Relaxed structures: amorphous SiO2/HfO2 with an oxide layer of 75% Be and 25% Al

Each slab has the added oxide between SiO2 below and HfO2 above. Learned potentials melted, quenched and relaxed it. DFT then relaxed only its middle, for up to 12 steps.

A slab (Al2Be6Hf24O105Si24), relaxed in r2SCAN:
161
Lattice="10.5 0 0 0 10.5 0 0 0 28" pbc="T T F"
O 6.974 1.133 5.249
O 4.211 0.313 5.43
O 9.504 0.503 5.439
O 8.792 3.213 5.439
O 1.548 0.157 5.473
Si 8.408 1.641 5.838
O 10.424 8.464 5.967
Si 5.689 0.572 6.1
Si 2.854 0.858 6.146
O 9.564 5.928 6.087
Si 0.152 10.073 6.133
O 3.076 2.492 6.221
Si 8.686 4.574 6.384
O 7.142 5.053 6.366
O 6.045 9.573 6.594
Si 9.586 7.378 6.864
O 4.683 4.481 6.983
O 8.088 7.968 6.964
O 5.433 1.809 7.136
Si 4.251 2.934 7.282
Si 5.97 5.375 7.43
O 8.391 1.663 7.473
O 5.741 6.997 7.509
Si 6.633 8.383 7.507
O 2.651 0.529 7.756
O 0.504 2.255 7.811
O 0.215 10.229 7.768
O 9.149 4.119 7.878
Si 9.465 2.589 8.275
Si 1.196 0.878 8.39
O 10.138 7.206 8.398
O 3.826 2.789 8.822
O 6.43 4.784 8.865
O 6.766 9.087 8.949
O 9.282 2.11 9.834
O 2.199 4.686 9.855
O 1.085 0.946 10.012
Si 10.024 7.294 9.97
Si 3.514 3.748 10.119
O 0.774 8.303 10.316
Si 6.326 4.451 10.436
Si 7.048 8.453 10.424
O 10.392 5.819 10.518
O 8.558 7.778 10.455
O 4.676 5.007 10.574
Be 4.559 6.681 10.833
O 5.824 7.457 10.758
Si 10.482 1.77 10.924
O 6.315 2.92 10.866
Si 0.99 4.738 10.952
O 0.459 3.271 11.242
O 7.412 5.216 11.35
O 3.314 2.856 11.374
O 3.069 7.082 11.367
O 7.14 9.725 11.436
Si 1.859 8.246 11.485
O 2.527 9.661 11.797
Be 6.786 2.488 12.233
O 10.159 1.099 12.365
O 1.585 5.108 12.442
Be 2.782 6.013 12.548
Be 3.748 2.5 12.746
O 1.001 7.713 12.748
O 4.92 9.615 12.771
Si 6.456 10.142 12.835
Si 7.99 4.998 12.89
Si 3.438 10.207 13.03
O 6.483 1.241 13.122
O 9.56 4.984 13.055
O 7.453 3.475 13.29
O 3.277 1.216 13.353
Be 0.431 4.57 13.498
O 4.731 3.353 13.567
O 3.833 6.007 13.653
O 7.203 6.061 13.811
O 7.163 9.343 14.036
Al 10.235 0.811 14.104
Be 4.589 4.739 14.152
Si 0.371 7.972 14.211
O 3.036 9.391 14.41
O 0.317 9.614 14.43
O 9.45 7.405 14.53
O 0.933 3.743 14.636
Hf 6.244 2.827 14.915
Hf 3.696 7.54 15.011
Hf 7.541 7.685 14.951
O 1.578 7.293 15.119
O 8.922 1.238 15.2
O 1.145 1.267 15.314
O 5.449 4.598 15.456
O 5.536 7.245 15.674
Si 1.239 2.839 15.89
Hf 1.692 9.876 16.075
O 5.206 1.688 16.156
O 3.4 6.082 16.524
O 2.6 3.205 16.698
Al 5.145 5.817 16.664
O 7.377 3.193 16.754
O 7.598 8.26 16.836
O 3.198 8.619 16.77
O 0.406 8.488 16.904
O 0 2.809 17.023
O 0.138 5.508 17.039
Hf 8.733 1.677 17.121
Hf 1.575 6.72 17.266
Si 5.418 1.393 17.725
O 6.855 0.647 17.875
O 1.677 10.432 17.994
O 9.154 10.492 18.127
O 4.255 0.444 18.242
O 5.534 5.23 18.22
Hf 3.237 3.785 18.52
Hf 7.336 9.156 18.486
Hf 7.207 4.157 18.633
Hf 10.489 4.24 18.579
O 1.953 5.265 18.747
Hf 3.585 9.203 18.661
Hf 0.092 9.306 18.696
O 5.307 2.665 18.816
O 8.745 5.256 18.79
O 8.814 2.708 19.026
O 5.393 8.358 18.962
O 1.842 7.959 19.075
O 1.785 2.726 19.184
O 8.925 8.125 19.176
O 0.096 3.923 20.748
O 3.589 3.923 20.745
O 7.1 3.921 20.748
O 0.095 9.171 20.741
O 3.592 9.171 20.74
O 7.1 9.171 20.742
O 0.093 1.395 20.943
O 3.591 1.394 20.94
O 7.096 1.393 20.938
O 0.092 6.642 20.941
O 3.595 6.643 20.941
O 7.093 6.641 20.937
Hf 1.842 2.51 21.232
Hf 5.343 2.508 21.224
Hf 8.845 2.512 21.23
Hf 1.842 7.757 21.223
Hf 5.344 7.758 21.225
Hf 8.844 7.759 21.223
Hf 0.092 5.172 22.334
Hf 3.592 5.171 22.332
Hf 7.093 5.174 22.331
Hf 0.093 10.419 22.328
Hf 3.592 10.419 22.327
Hf 7.095 10.422 22.327
O 1.845 3.875 22.708
O 5.34 3.876 22.696
O 8.848 3.877 22.707
O 1.845 9.122 22.697
O 5.344 9.126 22.696
O 8.846 9.126 22.698
O 1.842 1.065 22.758
O 5.344 1.067 22.75
O 8.843 1.069 22.757
O 1.842 6.319 22.755
O 5.345 6.319 22.758
O 8.839 6.32 22.755

A slab (Al2Be6Hf24O105Si24), relaxed in r2SCAN:
161
Lattice="10.5 0 0 0 10.5 0 0 0 28" pbc="T T F"
O 3.003 5.303 5.339
O 2.218 7.992 5.373
O 0.328 6.162 5.572
O 0.389 10.054 5.609
O 3.007 0.001 5.902
O 3.948 2.685 5.893
Si 1.937 6.441 5.877
O 8.006 0.011 6.03
O 5.602 4.932 6.119
O 9.13 8.247 6.098
Si 1.809 9.397 6.135
Si 4.059 4.326 6.185
O 8.254 5.712 6.337
Si 9.46 9.825 6.393
Si 9.542 6.713 6.45
Si 3.913 1.186 6.612
O 5.473 0.71 6.768
Si 6.841 5.403 7.117
Si 6.946 0.243 7.274
O 2.064 6.485 7.502
O 3.537 4.511 7.666
O 1.465 8.93 7.697
O 6.519 6.773 7.94
O 9.767 10.467 7.883
O 10.076 6.903 7.977
O 3.166 1.264 8.057
O 6.835 9.361 8.144
O 7.665 1.368 8.225
O 7.048 4.171 8.172
Si 1.074 7.456 8.338
Si 9.141 1.09 8.899
O 5.429 2.247 8.957
Si 6.793 7.977 8.999
O 10.055 2.446 9.135
Si 3.591 4.375 9.316
Si 4.049 1.557 9.421
Si 6.216 3.59 9.394
O 5.103 4.712 9.77
O 1.106 7.375 9.936
O 8.085 7.671 9.859
O 5.466 8.222 9.933
O 3.24 2.885 9.962
O 2.729 5.448 10.156
O 0.285 4.688 10.282
O 4.538 0.258 10.374
O 8.907 0.55 10.379
Si 10.393 3.126 10.643
O 7.09 3.314 10.66
Si 1.273 5.886 10.664
Si 5.325 9.425 11.018
Si 8.137 8.237 11.363
O 7.029 9.571 11.407
Be 7.896 0.478 11.469
O 1.112 2.424 11.526
O 9.581 8.657 11.73
O 9.27 3.305 11.812
Be 0.515 8.179 11.817
Si 7.688 3.041 12.129
O 1.021 6.591 12.124
O 7.653 7.022 12.31
O 4.721 8.85 12.362
O 7.456 1.493 12.491
O 1.211 9.176 12.714
O 2.15 4.393 12.945
Si 1.728 2.848 12.982
O 6.994 4.061 13.18
O 3.095 2.124 13.559
Al 1.901 5.989 13.553
Be 5.802 4.778 13.737
Al 4.669 7.861 13.77
Si 7.444 6.914 13.901
O 5.843 6.408 13.957
O 3.049 7.223 14.026
O 0.604 2.44 14.121
Si 0.442 9.403 14.069
O 9.745 0.126 14.332
O 7.376 8.425 14.491
O 4.752 4.092 14.624
Si 4.135 2.542 14.733
O 8.499 5.954 14.711
O 10.027 8.184 14.725
O 5.301 1.443 14.906
O 0.858 5.748 14.901
Si 9.991 1.678 14.979
O 8.516 2.402 15.065
O 1.655 9.752 15.091
Be 10.03 6.607 15.154
Be 2.819 8.456 15.155
O 4.444 8.902 15.201
Be 6.778 1.814 15.385
Hf 8.421 9.445 15.834
O 3.456 2.847 16.229
Hf 8.313 4.287 16.213
O 7.086 0.54 16.353
O 6.583 3.1 16.4
O 10.469 1.108 16.482
O 10.224 3.622 16.48
O 2.31 8.04 16.569
Hf 1.214 4.96 16.794
O 3.188 5.563 16.814
O 6.667 5.616 16.791
O 9.964 6.18 16.76
Hf 5.185 9.946 16.757
Hf 4.911 4.506 16.887
O 3.265 0.257 17.044
O 7.072 8.664 17.096
O 9.863 9.069 17.217
Hf 1.384 9.879 17.173
O 4.773 8.413 18.018
Hf 3.209 1.993 18.143
O 1.585 3.308 18.118
O 8.411 3.455 18.134
Hf 6.858 1.998 18.228
Hf 10.218 2.285 18.186
Hf 6.56 7.102 18.201
Hf 3.123 7.231 18.192
Hf 10.234 7.42 18.318
O 4.893 3.231 18.393
O 5.218 0.716 18.541
O 1.31 6.015 18.608
O 1.35 0.857 18.693
O 8.518 0.958 18.724
O 4.886 5.954 18.67
O 1.477 8.582 18.739
O 8.419 6.533 18.774
O 3.187 7.244 20.342
O 6.691 7.247 20.341
O 10.194 7.244 20.34
O 3.187 1.996 20.359
O 6.684 1.997 20.355
O 10.185 1.998 20.356
O 3.19 4.714 20.542
O 6.689 4.717 20.534
O 10.189 4.716 20.54
O 3.189 9.969 20.547
O 10.19 9.97 20.544
O 6.687 9.971 20.55
Hf 1.439 0.585 20.838
Hf 4.938 0.586 20.842
Hf 8.439 0.586 20.839
Hf 1.44 5.831 20.822
Hf 4.939 5.833 20.821
Hf 8.439 5.835 20.82
Hf 3.189 3.249 21.941
Hf 6.688 3.252 21.936
Hf 10.187 3.25 21.938
Hf 3.188 8.493 21.93
Hf 6.689 8.495 21.932
Hf 10.191 8.493 21.928
O 1.434 1.951 22.313
O 4.94 1.954 22.316
O 8.437 1.956 22.311
O 1.439 7.196 22.298
O 4.942 7.201 22.294
O 8.441 7.202 22.294
O 1.439 4.394 22.356
O 4.94 4.398 22.356
O 8.436 4.4 22.354
O 1.439 9.638 22.36
O 4.935 9.641 22.365
O 8.442 9.642 22.36

A slab (Al2Be6Hf24O105Si24), relaxed in r2SCAN:
161
Lattice="10.5 0 0 0 10.5 0 0 0 28" pbc="T T F"
O 7.656 1.917 5.531
O 2.867 2.865 5.496
O 5.545 3.432 5.463
O 0.218 3.483 5.458
O 0.972 0.906 5.594
O 0.403 8.743 5.651
O 8.999 10.304 5.651
O 10.279 6.094 5.768
O 8.203 4.44 5.867
Si 1.363 2.436 5.985
Si 7.058 3.302 6.079
Si 9.795 4.607 6.218
O 2.228 7.192 6.181
Si 0.024 10.211 6.173
Si 4.264 2.882 6.342
Si 7.805 0.562 6.396
Si 0.621 7.326 6.391
O 6.435 10.212 6.392
O 4.045 9.175 6.641
O 4.459 1.349 6.871
Si 3.308 7.849 7.19
Si 5.028 10.358 7.174
O 4.31 6.599 7.479
O 1.403 2.57 7.606
O 4.238 3.925 7.599
O 6.815 3.069 7.65
O 10.083 4.404 7.83
O 0.079 10.281 7.81
O 8.265 0.832 7.941
O 2.075 5.135 8.011
O 0.199 7.421 7.976
Si 3.682 5.298 8.233
Si 1.043 3.939 8.406
O 2.537 8.238 8.578
O 6.128 5.196 8.8
O 5.268 10.115 8.753
Si 9.358 0.05 8.862
Si 6.619 3.676 9.131
Si 1.144 7.804 9.263
O 8.932 9.12 9.442
O 5.466 7.611 9.55
O 3.898 5.54 9.836
O 1.046 3.677 9.964
O 7.954 4.017 10.01
Si 5.417 6.088 9.963
Si 5.427 9.141 10.032
O 9.784 1.031 10.123
O 5.635 2.839 10.195
O 8.187 6.754 10.153
O 1.114 6.581 10.256
O 0.992 9.156 10.305
Si 8.185 8.326 10.649
O 6.845 9.243 10.807
Si 7.817 5.368 10.92
O 4.23 9.364 11.024
O 6.218 5.64 11.305
O 3.324 3.423 11.358
Si 1.718 3.64 11.433
Si 10.155 1.463 11.625
Si 4.766 2.745 11.583
Be 1.143 6.311 11.719
O 1.074 2.189 11.924
Si 1.106 9.176 11.89
Be 3.722 10.405 11.884
O 8.825 8.273 12.086
O 4.329 1.271 12.245
O 8.689 5.051 12.234
O 1.345 4.924 12.298
O 9.032 2.128 12.517
O 0.823 7.716 12.545
O 10.472 10.428 12.464
O 2.409 9.871 12.619
O 5.477 3.229 12.998
Be 9.75 7.734 13.118
Si 8.477 5.25 13.817
Be 8.924 2.366 13.997
O 6.997 5.822 14.056
Be 2.516 10.294 14.128
O 9.584 6.43 14.171
Si 10.274 10.393 14.2
O 9.902 8.831 14.324
Hf 4.549 2.126 14.367
O 4.021 0.062 14.611
O 9.094 0.88 14.741
O 8.736 3.828 14.682
O 1.226 0.166 14.819
O 3.16 3.298 14.886
O 2.019 7.378 15.25
Al 6.118 6.229 15.442
O 5.094 7.705 15.394
Al 5.027 9.454 15.551
Hf 0.117 7.443 15.672
O 6.552 9.892 16.311
O 4.943 2.315 16.447
O 4.786 5.555 16.518
O 7.281 5.543 16.645
O 7.428 2.246 16.723
O 10.078 5.675 16.682
Hf 3.507 3.816 16.822
Hf 3.35 7.19 16.762
O 9.692 9.184 16.753
Hf 8.422 0.479 16.917
O 9.852 2.137 16.87
Hf 8.629 3.949 16.987
O 3.975 9.294 17.045
O 2.407 5.445 17.473
O 1.476 7.705 17.633
O 2.214 2.765 17.76
Be 3.283 10.431 17.957
O 1.77 0.121 18.186
Hf 6.009 2.221 18.256
Hf 6.059 5.713 18.346
Hf 5.875 9.196 18.318
Hf 0.611 1.959 18.353
Hf 0.615 5.795 18.366
O 6.909 7.549 18.379
Hf 0.322 9.155 18.394
O 7.085 0.391 18.528
O 7.243 3.932 18.567
O 4.657 3.882 18.68
O 10.05 3.962 18.7
O 4.407 7.293 18.701
O 9.686 0.384 18.775
O 4.47 0.482 18.795
O 9.89 7.359 18.917
O 0.463 2.155 20.455
O 5.712 2.154 20.453
O 0.465 5.656 20.456
O 5.714 5.656 20.455
O 0.464 9.155 20.454
O 5.714 9.155 20.455
O 3.185 2.153 20.649
O 8.436 2.152 20.648
O 3.185 5.651 20.65
O 8.436 5.652 20.65
O 3.186 9.15 20.65
O 8.435 9.152 20.65
Hf 4.299 0.402 20.937
Hf 9.549 0.402 20.937
Hf 4.299 3.901 20.938
Hf 9.551 3.901 20.938
Hf 4.3 7.402 20.939
Hf 9.55 7.403 20.939
Hf 1.713 2.151 22.038
Hf 6.963 2.151 22.038
Hf 1.714 5.65 22.041
Hf 6.964 5.65 22.04
Hf 1.714 9.149 22.04
Hf 6.964 9.15 22.038
O 0.418 0.404 22.412
O 5.667 0.406 22.411
O 0.417 3.904 22.412
O 5.668 3.904 22.41
O 0.417 7.406 22.414
O 5.667 7.405 22.414
O 2.859 0.4 22.461
O 8.109 0.4 22.461
O 2.859 3.9 22.464
O 8.11 3.9 22.463
O 2.858 7.398 22.463
O 8.108 7.4 22.462

A slab (Al2Be6Hf24O105Si24), relaxed in r2SCAN:
161
Lattice="10.5 0 0 0 10.5 0 0 0 28" pbc="T T F"
O 1.528 5.65 5.41
O 10.086 7.745 5.509
O 2.357 2.89 5.611
O 7.409 8.107 5.597
O 4.692 8.739 5.55
O 2.846 0.21 5.658
O 0.362 1.265 5.685
O 3.949 4.829 6.035
O 2.122 8.178 6.029
Si 0.961 7.053 6.091
O 8.904 10.155 6.079
Si 1.901 1.433 6.173
Si 2.369 4.428 6.165
Si 8.849 8.543 6.23
O 8.444 2.309 6.31
O 6.804 4.389 6.323
Si 3.306 9.261 6.257
Si 5.981 8.136 6.361
Si 9.491 1.085 6.53
Si 5.364 5.053 6.804
O 5.612 6.641 6.844
Si 8.04 3.655 7.134
O 9.398 4.539 7.386
O 1.598 4.3 7.62
O 0.579 6.617 7.608
O 6.166 9.104 7.669
O 1.927 1.31 7.806
O 8.875 8.168 7.804
O 3.611 9.394 7.856
O 9.86 1.13 8.118
Si 0.256 5.11 8.124
O 5.057 4.369 8.235
O 7.438 3.297 8.611
Si 4.966 9.235 8.747
Si 0.757 1.27 8.922
O 5.034 0.333 9.089
Si 6.034 3.654 9.288
Si 8.406 8.104 9.358
O 0.192 4.997 9.729
O 7.335 6.944 9.65
O 1.069 0.05 9.941
O 0.733 2.545 9.923
O 7.763 9.481 10.01
O 5.2 2.601 10.104
O 9.741 7.723 10.165
O 5.297 8.559 10.19
Si 4.786 1.097 10.469
O 6.554 4.675 10.473
Si 0.985 3.937 10.703
Be 6.588 6.299 10.729
O 3.284 1.07 11.043
O 2.507 4.253 11.014
Si 6.497 9.431 11.034
Si 2.026 0.044 11.273
O 2.715 9.057 11.281
O 5.86 0.372 11.463
O 1.195 6.891 11.636
Si 10.188 7.497 11.684
O 3.698 6.612 11.859
Be 3.226 5.103 11.983
Si 6.742 4.436 12.104
Si 2.502 7.699 12.124
O 0.237 3.974 12.195
O 6.254 5.983 12.341
O 9.337 6.316 12.447
O 6.861 8.706 12.407
O 10.077 8.804 12.536
O 5.821 3.228 12.556
O 8.192 4.056 12.61
O 1.265 0.358 12.651
Si 9.571 4.821 12.943
Be 4.783 6.347 13.052
Be 0.248 9.896 13.275
O 3.968 4.805 13.369
O 2.362 8.054 13.684
Si 4.839 3.491 13.805
O 4.046 2.113 14.006
Al 6.165 8.684 13.962
O 4.896 7.478 14.101
Be 0.344 3.274 14.449
O 9.945 4.633 14.542
O 9.838 2.171 14.653
Al 3.595 8.74 14.688
O 5.038 9.87 14.705
O 10.042 9.975 14.733
O 1.751 3.304 15.083
O 5.739 3.868 15.08
O 2.487 10.162 15.265
Si 9.856 0.872 15.527
Hf 2.969 1.627 15.487
O 7.128 8.776 15.453
Hf 9.044 8.656 16.157
O 8.863 6.719 16.282
O 8.491 0.526 16.402
O 0.701 0.966 16.544
O 0.809 5.955 16.544
O 3.812 8.435 16.548
Hf 2.313 4.57 16.643
Hf 9.508 4.749 16.684
O 4.066 5.665 16.665
Hf 5.601 9.534 16.704
O 3.648 3.064 16.866
O 4.158 0.586 17.011
Hf 5.568 4.228 17
O 7.473 4.92 16.994
O 0.443 8.642 17.1
Hf 2.155 9.698 17.229
O 0.818 3.672 17.628
O 9.04 2.897 17.709
O 5.86 7.925 17.907
O 6.025 2.528 17.952
O 8.369 8.554 17.984
Be 5.006 1.339 18.102
Hf 7.807 1.428 18.173
Hf 7.578 6.734 18.154
Hf 4.09 6.97 18.206
Hf 0.767 6.987 18.266
Hf 0.445 1.869 18.358
O 6.077 0.158 18.494
O 2.383 5.627 18.647
O 9.49 5.78 18.641
O 2.44 8.177 18.599
O 2.06 0.548 18.687
O 5.739 5.568 18.718
O 9.48 0.521 18.818
O 0.637 1.568 20.356
O 4.138 1.566 20.358
O 7.64 1.569 20.357
O 0.64 6.816 20.355
O 4.139 6.817 20.353
O 7.638 6.819 20.355
O 0.642 4.29 20.551
O 4.14 4.29 20.552
O 7.64 4.292 20.551
O 0.645 9.541 20.553
O 4.141 9.54 20.553
O 7.64 9.542 20.552
Hf 2.393 0.155 20.843
Hf 5.891 0.156 20.842
Hf 9.392 0.155 20.84
Hf 2.391 5.405 20.839
Hf 5.891 5.405 20.839
Hf 9.391 5.405 20.838
Hf 0.641 2.818 21.94
Hf 4.141 2.82 21.942
Hf 7.641 2.82 21.94
Hf 0.642 8.069 21.939
Hf 4.14 8.067 21.94
Hf 7.64 8.069 21.939
O 2.389 1.527 22.312
O 5.89 1.527 22.312
O 9.391 1.523 22.312
O 2.393 6.776 22.309
O 5.889 6.776 22.309
O 9.389 6.773 22.31
O 2.391 3.968 22.369
O 5.891 3.967 22.366
O 9.391 3.964 22.363
O 2.391 9.217 22.371
O 5.89 9.216 22.368
O 9.391 9.213 22.363

A slab (Al2Be6Hf24O105Si24), relaxed in r2SCAN:
161
Lattice="10.5 0 0 0 10.5 0 0 0 28" pbc="T T F"
O 2.196 9.582 5.364
O 3.457 1.497 5.503
O 4.907 9.695 5.522
O 2.229 6.995 5.649
O 3.56 4.339 5.746
O 10.252 8.343 5.879
Si 3.481 10.419 5.934
Si 1.383 8.343 6.083
O 7.583 8.795 6.134
Si 3.714 2.834 6.433
Si 2.72 5.62 6.413
O 10.402 2.577 6.644
Si 6.082 9.27 6.599
O 9.355 0.16 6.719
O 1.267 4.969 6.734
Si 9.071 9.065 6.79
O 5.261 2.635 6.953
O 6.335 0.138 7.414
Si 0.986 3.529 7.408
Si 9.438 1.567 7.5
O 2.467 2.821 7.53
O 5.471 8.047 7.463
O 3.37 10.364 7.575
O 7.912 2.169 7.653
O 3.667 6.087 7.659
O 1.453 8.596 7.689
Si 6.341 1.71 7.769
O 9.073 8.654 8.379
Si 4.519 7.212 8.472
Si 2.511 9.425 8.592
O 0.241 3.894 8.781
O 10.253 1.353 8.894
O 9.43 6.233 9.119
O 5.753 1.963 9.216
O 3.45 8.221 9.183
O 5.281 6.384 9.597
Si 8.856 7.671 9.61
O 1.737 10.244 9.717
Si 10.408 5.112 9.799
O 7.315 7.878 10.032
Si 0.621 0.818 10.21
O 1.316 5.771 10.342
Si 5.693 1.887 10.781
Si 6.181 7.011 10.801
O 9.732 8.067 10.898
O 1.491 1.897 11.08
O 6.657 0.632 11.155
O 3.044 3.948 11.169
O 9.744 4.467 11.154
O 10.138 0.083 11.289
O 4.179 1.616 11.262
O 6.411 3.182 11.396
O 7.04 5.769 11.396
Si 2.212 5.25 11.59
Si 2.877 2.44 11.796
O 5.232 7.821 11.794
Si 9.68 9.205 12.036
Si 6.414 4.546 12.231
Be 3.825 7.738 12.327
O 2.887 6.462 12.439
Si 7.126 0.254 12.616
O 8.135 9.438 12.591
Si 10.13 4.622 12.724
O 1.257 4.738 12.843
O 4.971 4.935 12.804
O 0.082 8.56 13.23
O 3.081 8.77 13.252
O 2.96 2.409 13.412
O 9.587 5.971 13.439
O 7.962 1.276 13.577
O 5.867 10.443 13.623
Be 9.394 1.961 13.692
O 9.514 3.511 13.693
O 7.174 4.417 13.664
Be 1.557 8.634 13.906
O 0.159 1.207 13.966
Be 2.45 6.151 14.012
Be 10.226 7.213 14.22
Al 5.47 4.888 14.479
O 1.414 7.125 14.739
Hf 4.002 9.69 14.769
Al 3.731 2.437 14.967
O 5.336 3.155 15.046
O 3.591 5.455 14.956
Hf 8.491 5.104 15.12
O 1.597 9.734 15.054
Si 0.267 0.249 15.232
Hf 7.351 10.099 15.178
O 5.657 8.693 15.282
O 9.29 9.989 15.282
O 6.436 6.098 15.381
O 9.182 7.093 15.494
O 3.832 0.879 15.723
Be 6.539 2.56 15.879
O 6.836 1.071 16.354
O 9.943 4.524 16.372
O 3.281 3.403 16.537
O 7.362 3.747 16.456
Si 3.403 5.058 16.548
O 3.535 8.502 16.584
O 0.412 1.032 16.65
Hf 5.735 7.387 16.831
O 7.343 8.992 16.947
Hf 1.593 7.667 16.962
O 2.035 5.651 17.141
O 0.104 8.947 17.131
O 4.645 5.718 17.337
Hf 8.967 7.682 17.421
O 7.37 6.4 17.832
Hf 0.236 4.591 18.15
O 10.495 6.582 18.093
Hf 10.496 0.096 18.344
Hf 7.082 4.444 18.302
Hf 3.687 9.736 18.344
O 2.337 0.757 18.435
O 5.063 0.772 18.423
Hf 3.568 2.353 18.354
Hf 7.077 10.482 18.389
O 8.743 0.993 18.477
O 5.427 8.643 18.694
O 1.872 3.417 18.828
O 5.395 3.395 18.798
O 8.914 3.848 18.837
O 2.079 8.53 18.772
O 8.85 9.021 18.921
O 0.148 4.778 20.481
O 3.647 4.777 20.482
O 7.149 4.779 20.481
O 0.147 10.027 20.463
O 3.644 10.025 20.462
O 7.146 10.026 20.464
O 0.149 2.255 20.672
O 3.652 2.253 20.671
O 7.151 2.255 20.673
O 0.148 7.5 20.664
O 3.649 7.501 20.665
O 7.148 7.5 20.664
Hf 1.899 8.618 20.947
Hf 5.399 8.617 20.947
Hf 8.899 8.616 20.947
Hf 1.901 3.369 20.967
Hf 5.4 3.369 20.968
Hf 8.899 3.371 20.967
Hf 0.15 0.78 22.05
Hf 3.65 0.779 22.05
Hf 7.15 0.78 22.052
Hf 0.148 6.036 22.06
Hf 3.648 6.037 22.061
Hf 7.148 6.037 22.062
O 1.897 4.745 22.436
O 5.398 4.745 22.436
O 8.897 4.745 22.436
O 1.9 9.992 22.416
O 5.397 9.991 22.414
O 8.902 9.99 22.415
O 1.9 1.93 22.487
O 5.402 1.929 22.489
O 8.9 1.929 22.489
O 1.897 7.186 22.48
O 5.398 7.187 22.483
O 8.898 7.186 22.482

A slab (Al2Be6Hf24O105Si24), relaxed in r2SCAN:
161
Lattice="10.5 0 0 0 10.5 0 0 0 28" pbc="T T F"
O 2.8 1.732 5.263
O 3.78 4.45 5.356
O 2.109 9.531 5.495
O 5.702 6.305 5.611
O 2.849 6.98 5.688
Si 3.501 2.99 6.045
Si 4.111 5.93 6.007
O 8.087 7.658 6.081
Si 2.239 0.499 6.194
Si 1.842 8.138 6.337
O 0.204 7.961 6.394
O 4.866 2.257 6.535
O 8.111 5.045 6.484
Si 7.133 6.383 6.483
O 0.777 1.049 6.62
O 9.102 10.183 6.599
O 8.94 2.442 6.908
Si 9.228 8.556 6.851
Si 9.775 1.052 7.208
O 2.535 3.349 7.31
O 3.264 0.193 7.475
Si 8.142 3.76 7.509
O 4.159 5.885 7.631
O 6.579 3.515 7.787
O 2.259 8.384 7.906
Si 5.511 2.351 8.01
O 6.653 6.576 8.025
O 4.837 8.443 8.039
O 8.918 8.432 8.441
Si 3.508 9.333 8.369
Si 5.133 6.892 8.474
O 6.283 1.079 8.655
O 9.939 0.973 8.828
Si 2.794 3.078 8.879
O 8.663 4.085 9.02
O 4.367 2.756 9.078
O 1.881 1.8 9.416
O 1.057 9.577 9.71
Si 0.732 0.691 9.795
O 2.455 4.419 9.791
O 3.658 9.847 9.871
O 4.835 6.731 10.025
Si 8.4 8.664 9.962
O 1.38 6.919 10.132
Si 6.867 0.917 10.162
O 7.901 10.189 10.208
O 7.148 7.777 10.44
O 7.529 2.288 10.597
Si 8.503 3.566 10.555
Si 0.774 8.3 10.725
Si 2.035 5.594 10.886
O 9.658 8.295 10.918
O 5.593 0.703 11.151
O 9.903 3.049 11.181
Si 5.754 7.411 11.178
Si 4.422 10.131 11.245
O 0.557 0.686 11.419
O 7.838 4.73 11.437
O 0.858 4.981 11.814
O 5.033 8.743 11.776
O 3.042 6.155 12.003
O 3.203 0.126 12.267
O 5.941 6.367 12.337
O 1.356 8.476 12.277
Si 0.404 3.553 12.369
Si 1.692 0.936 12.55
O 1.738 2.537 12.58
Si 7.036 5.23 12.755
Be 2.635 9.323 13.228
Be 0.499 9.046 13.495
O 6.231 4.134 13.568
O 8.082 6.093 13.652
Al 2.704 6.647 13.653
O 10.222 3.653 13.786
O 1.391 10.361 13.751
O 3.432 8.3 14.052
O 10.146 8.578 14.623
O 3.534 5.589 14.755
O 1.255 6.604 14.776
O 7.213 8.443 14.819
Si 7.607 6.862 14.993
Be 7.231 9.98 15.099
Hf 5.227 4.363 15.306
O 6.031 6.475 15.343
O 5.699 10.21 15.312
O 8.56 0.206 15.369
Al 0.195 3.228 15.379
Be 10.422 7.217 15.447
O 1.318 1.884 15.482
O 4.894 2.413 15.519
Hf 5.022 8.312 15.534
Be 9.735 9.774 15.46
O 8.884 6.616 15.978
O 9.342 2.893 16.403
Hf 2.249 5.869 16.447
O 6.762 4.334 16.549
O 0.813 4.416 16.558
O 3.573 10.084 16.748
O 0 10.054 16.824
Hf 5.111 1.108 16.896
O 3.775 4.622 16.904
Hf 1.8 0.829 17
O 3.317 7.483 17.069
Hf 8.988 1.195 17.318
O 0.381 7.184 17.293
O 7.07 0.445 17.43
O 5.675 8.31 17.467
Be 9.173 6.553 17.576
O 3.264 1.875 17.827
O 0.495 1.797 18.171
O 5.605 2.541 18.325
O 8.59 7.87 18.269
Hf 10.469 3.746 18.352
Hf 7.069 3.953 18.404
Hf 3.718 8.913 18.406
Hf 10.451 8.803 18.467
Hf 7.087 9.264 18.532
Hf 3.827 3.662 18.582
O 8.966 5.227 18.597
O 8.593 2.612 18.742
O 1.84 9.739 18.806
O 1.855 4.677 18.939
O 5.222 10.172 19.042
O 8.976 10.242 18.989
O 5.378 4.997 19.076
O 0.089 3.759 20.629
O 3.59 3.758 20.625
O 7.089 3.757 20.627
O 0.088 9.009 20.625
O 3.59 9.007 20.626
O 7.089 9.008 20.627
O 0.089 1.035 20.823
O 3.59 1.034 20.821
O 7.09 1.035 20.823
O 0.091 6.287 20.819
O 3.59 6.285 20.823
O 7.091 6.284 20.823
Hf 1.839 5.173 21.111
Hf 5.34 5.172 21.111
Hf 8.84 5.172 21.11
Hf 1.839 10.422 21.108
Hf 5.34 10.422 21.11
Hf 8.838 10.423 21.11
Hf 0.09 2.508 22.211
Hf 3.59 2.508 22.209
Hf 7.09 2.509 22.211
Hf 0.09 7.757 22.209
Hf 3.59 7.758 22.21
Hf 7.091 7.757 22.21
O 1.839 1.362 22.633
O 5.339 1.362 22.635
O 8.84 1.364 22.635
O 1.843 3.803 22.583
O 5.336 3.803 22.584
O 8.836 3.804 22.585
O 1.839 6.612 22.635
O 5.34 6.612 22.635
O 8.842 6.612 22.635
O 1.838 9.053 22.581
O 5.339 9.052 22.583
O 8.838 9.053 22.583
